Relaxed structures from a DFT study of a free-standing (112) film of 8 cation layers cut from tetragonal (P42/nmc) ZrO2; indexed on a 3.6 × 3.6 × 5.2 Å cell, with 1 HCl taken up on each face per 37 Å² cell

They can include metastable forms, forms that only their symmetry keeps from distorting, and reference structures, such as a clean host or a free molecule. Many lattices were held, and may come from another functional. Learned potentials proposed many of the starting structures, and made any amorphous part.

A film (2 Cl, 2 H, 32 O and 16 Zr atoms), relaxed in r2SCAN+rVV10:
52
Lattice="5.0837 0 0 0 7.2749 0 0 0 31.3" pbc="T T F"
Cl 2.981 0.248 6.982
H 3.247 5.332 7.192
O 3.168 4.558 7.767
O 0.997 2.169 9.042
Zr 2.22 0.529 9.251
Zr 2.212 3.899 9.297
O 3.423 2.243 9.461
O 1.261 5.9 9.456
O 3.691 0.027 10.621
Zr 4.862 2.18 10.807
O 3.546 4.36 10.958
O 0.981 3.842 11.093
Zr 0.017 5.852 11.101
O 1.124 0.615 11.211
O 3.845 2.051 12.586
O 1.35 5.795 12.683
Zr 2.493 4.062 12.806
Zr 2.474 0.448 12.877
O 3.876 6.107 12.978
O 1.422 2.363 13.202
O 3.802 3.942 14.406
O 1.227 0.261 14.539
Zr 5.044 2.285 14.641
Zr 5.028 5.931 14.674
O 3.743 0.662 14.804
O 1.238 4.323 14.822
O 1.202 2.157 16.324
O 3.783 5.763 16.306
Zr 2.499 0.532 16.485
Zr 2.483 4.158 16.454
O 3.769 2.558 16.591
O 1.262 6.146 16.718
O 3.966 0.455 17.918
O 1.328 3.985 18.152
Zr 5.005 2.366 18.257
Zr 5.033 6.025 18.314
O 3.885 4.297 18.447
O 1.299 0.755 18.536
O 3.654 2.208 19.917
Zr 2.552 4.228 20.028
O 3.515 6.266 20.02
O 0.985 5.719 20.178
Zr 2.3 0.659 20.319
O 1.161 2.772 20.507
O 0.854 0.55 21.655
O 3.818 4.23 21.667
Zr 4.703 6.203 21.797
Zr 4.763 2.28 21.92
O 3.514 0.594 22.092
O 0.261 2.624 23.703
Cl 0.912 5.603 23.768
H 0.452 3.338 24.318

A film (2 Cl, 2 H, 32 O and 16 Zr atoms), relaxed in r2SCAN+rVV10:
52
Lattice="5.0837 0 0 0 7.2749 0 0 0 31.2" pbc="T T F"
H 3.071 6.585 6.986
Cl 3.032 4.302 7.159
O 2.964 0.055 7.588
O 0.971 2.194 9.093
Zr 2.23 0.516 9.285
Zr 2.145 3.869 9.364
O 3.404 2.265 9.51
O 1.258 5.852 9.513
O 3.673 0.055 10.738
Zr 4.84 2.153 10.859
O 3.522 4.38 10.975
O 0.966 3.818 11.155
Zr 0.011 5.855 11.166
O 1.096 0.593 11.266
O 3.84 2.079 12.643
O 1.354 5.783 12.729
Zr 2.482 0.439 12.907
Zr 2.503 4.05 12.862
O 3.876 6.079 13.037
O 1.428 2.347 13.249
O 3.804 3.931 14.472
O 1.237 0.249 14.58
Zr 5.055 2.274 14.691
Zr 5.043 5.922 14.729
O 3.753 0.652 14.841
O 1.246 4.305 14.862
O 1.21 2.139 16.377
O 3.782 5.762 16.353
Zr 2.513 0.514 16.526
Zr 2.501 4.144 16.49
O 3.776 2.54 16.641
O 1.258 6.134 16.748
O 3.972 0.442 17.969
O 1.335 3.987 18.183
Zr 5.025 2.351 18.306
Zr 5.048 6.015 18.364
O 3.897 4.286 18.489
O 1.301 0.714 18.577
O 3.646 2.201 19.953
Zr 2.558 4.214 20.055
O 3.509 6.252 20.068
O 0.981 5.685 20.248
Zr 2.301 0.647 20.36
O 1.14 2.735 20.481
O 0.87 0.527 21.717
O 3.804 4.217 21.705
Zr 4.781 2.281 21.933
Zr 4.687 6.206 21.86
O 3.518 0.607 22.126
O 0.451 2.767 23.615
Cl 0.419 5.793 24.096
H 0.544 3.517 24.214

A film (2 Cl, 2 H, 32 O and 16 Zr atoms), relaxed in r2SCAN+rVV10:
52
Lattice="5.0837 0 0 0 7.2749 0 0 0 31.2" pbc="T T F"
Cl 2.031 3.89 7.025
H 1.735 1.708 7.259
O 1.818 0.936 7.835
O 4.023 5.809 9.081
Zr 2.804 0.266 9.343
Zr 2.806 4.169 9.29
O 3.766 2.265 9.492
O 1.597 5.876 9.501
O 1.357 3.665 10.695
Zr 0.159 5.827 10.847
O 1.473 0.719 11
O 4.039 0.21 11.129
Zr 5.005 2.214 11.143
O 3.914 4.249 11.243
O 1.17 5.699 12.631
O 3.663 2.153 12.709
Zr 2.519 0.427 12.859
Zr 2.537 4.076 12.888
O 1.144 2.453 13.028
O 3.598 5.999 13.219
O 1.22 0.294 14.478
O 3.808 3.905 14.529
Zr 5.069 2.274 14.732
Zr 5.049 5.924 14.657
O 3.775 0.669 14.843
O 1.279 4.301 14.844
O 1.256 2.132 16.364
O 3.845 5.776 16.355
Zr 2.575 0.512 16.536
Zr 2.555 4.17 16.468
O 3.815 2.543 16.668
O 1.309 6.152 16.704
O 4.017 0.447 17.978
O 1.379 4.008 18.162
Zr 5.081 2.362 18.316
Zr 0.022 6.017 18.338
O 3.948 4.297 18.489
O 1.349 0.707 18.566
O 3.688 2.209 19.947
Zr 2.607 4.222 20.046
O 3.563 6.255 20.064
O 1.034 5.69 20.239
Zr 2.355 0.644 20.348
O 1.174 2.738 20.444
O 0.925 0.534 21.706
O 3.851 4.221 21.699
Zr 4.835 2.288 21.92
Zr 4.74 6.211 21.85
O 3.573 0.614 22.117
O 0.544 2.789 23.581
Cl 0.463 5.806 24.092
H 0.634 3.543 24.175

A film (2 Cl, 2 H, 32 O and 16 Zr atoms), relaxed in r2SCAN+rVV10:
52
Lattice="5.0837 0 0 0 7.2749 0 0 0 31.2" pbc="T T F"
Cl 2.201 3.407 6.985
H 0.809 1.838 8.218
O 0.865 1.231 8.971
O 3.903 5.833 9.036
Zr 2.674 4.169 9.254
O 1.46 5.864 9.291
Zr 2.699 0.215 9.505
O 3.464 2.195 9.676
O 0.919 3.688 10.294
Zr 0.125 5.69 10.796
Zr 0.081 1.983 10.933
O 3.938 0.086 11.177
O 1.408 0.314 11.2
O 3.501 4.473 11.202
O 3.926 2.23 12.644
O 0.888 5.167 12.653
O 1.379 2.404 12.797
Zr 2.659 0.546 12.937
Zr 2.673 4.056 13.029
O 3.392 6.012 13.533
O 0.835 0.24 14.007
Zr 0.129 2.204 14.506
Zr 0.133 5.71 14.62
O 3.936 3.87 14.752
O 3.371 1.126 14.862
O 1.398 4.018 14.895
O 0.829 1.647 16.337
O 3.94 6.03 16.302
O 1.395 6.178 16.447
Zr 2.676 4.339 16.577
Zr 2.672 0.569 16.695
O 3.376 2.533 17.194
O 0.853 4.036 17.667
Zr 0.131 5.991 18.17
Zr 0.117 2.229 18.262
O 3.922 0.37 18.403
O 3.431 4.881 18.545
O 1.386 0.545 18.554
O 3.95 2.459 19.998
O 1.397 2.688 20.021
O 0.962 5.578 19.996
Zr 2.624 0.792 20.266
Zr 2.668 4.359 20.402
O 3.462 6.362 20.905
O 0.927 0.579 21.529
Zr 0.158 2.561 21.693
O 4.003 4.186 21.906
Zr 0.134 5.883 21.944
O 3.411 1.542 22.228
O 1.362 4.216 22.161
H 3.353 0.936 22.981
Cl 4.738 6.633 24.215
